Relaxed surfaces of Ca7In3O2 (Cmmm)

Miller indices refer to the conventional cell with roughly a = 4.8 Å, b = 23.6 Å, c = 5.0 Å. A slab's termination, or an adsorbate's site, needn't be the most stable one. Unless it was free, the lattice is the bulk crystal's, which may come from another functional.

A (010) slab (Ca7In3O2), relaxed in RPBE with the first 3 atoms held:
12
Lattice="4.9306 0 0 0 5.024 0 0 0 24.8433" pbc="T T F"
O 2.465 0 12.324
Ca 0 0 12.4
Ca 2.465 2.512 12.417
Ca 0 0 7.373
In 2.465 2.512 7.779
In 0 2.512 9.87
Ca 2.465 0 9.964
Ca 2.465 0 14.822
In 0 2.512 14.879
Ca 0 0 17.209
O 2.465 0 17.157
Ca 2.465 2.512 17.192

A (010) slab with H added as an adsorbate (Ca14HIn6O4), relaxed in RPBE with the first 14 atoms held:
25
Lattice="4.9306 5.024 0 -4.9306 5.024 0 0 0 24.8433" pbc="T T F"
Ca 0 0 6.123
Ca 0 5.024 6.123
In -2.465 2.512 6.529
In 2.465 2.512 6.529
In 0 2.512 8.62
In 0 7.536 8.62
Ca -2.465 5.024 8.714
Ca 2.465 5.024 8.714
O -2.465 5.024 11.074
O 2.465 5.024 11.074
Ca 0 0 11.15
Ca -2.465 2.512 11.167
Ca 2.465 2.512 11.167
Ca 0 5.024 11.15
In 0 2.511 13.553
Ca -2.465 5.024 13.623
Ca 2.465 5.023 13.624
In 0 7.536 13.704
Ca -2.383 2.514 16.035
Ca 2.383 2.511 16.036
O -2.465 5.022 15.984
O 2.465 5.021 15.985
Ca 0 0.06 16.062
Ca 0.001 4.962 16.065
H -0.001 2.51 17.086

A (010) slab with H added as an adsorbate (Ca14HIn6O4), relaxed in RPBE with the first 16 atoms held:
25
Lattice="4.9306 5.024 0 -4.9306 5.024 0 0 0 24.8433" pbc="T T F"
Ca 0 0 6.384
Ca -2.465 2.512 6.401
Ca 2.465 2.512 6.401
O -2.465 5.024 6.436
Ca 0 5.024 6.384
O 2.465 5.024 6.436
In 0 2.512 8.714
In 0 7.536 8.714
Ca -2.465 5.024 8.771
Ca 2.465 5.024 8.771
Ca 0 0 11.193
Ca -2.465 2.512 11.176
Ca 2.465 2.512 11.176
Ca 0 5.024 11.193
O -2.465 5.024 11.269
O 2.465 5.024 11.269
Ca -2.465 5.019 13.637
Ca 2.465 5.039 13.615
In -0.025 2.501 13.714
In 0.025 7.525 13.714
In 2.465 2.676 15.754
In 2.465 7.466 15.84
H -2.465 5.673 15.975
Ca -4.839 4.998 16.172
Ca -0.091 4.998 16.172
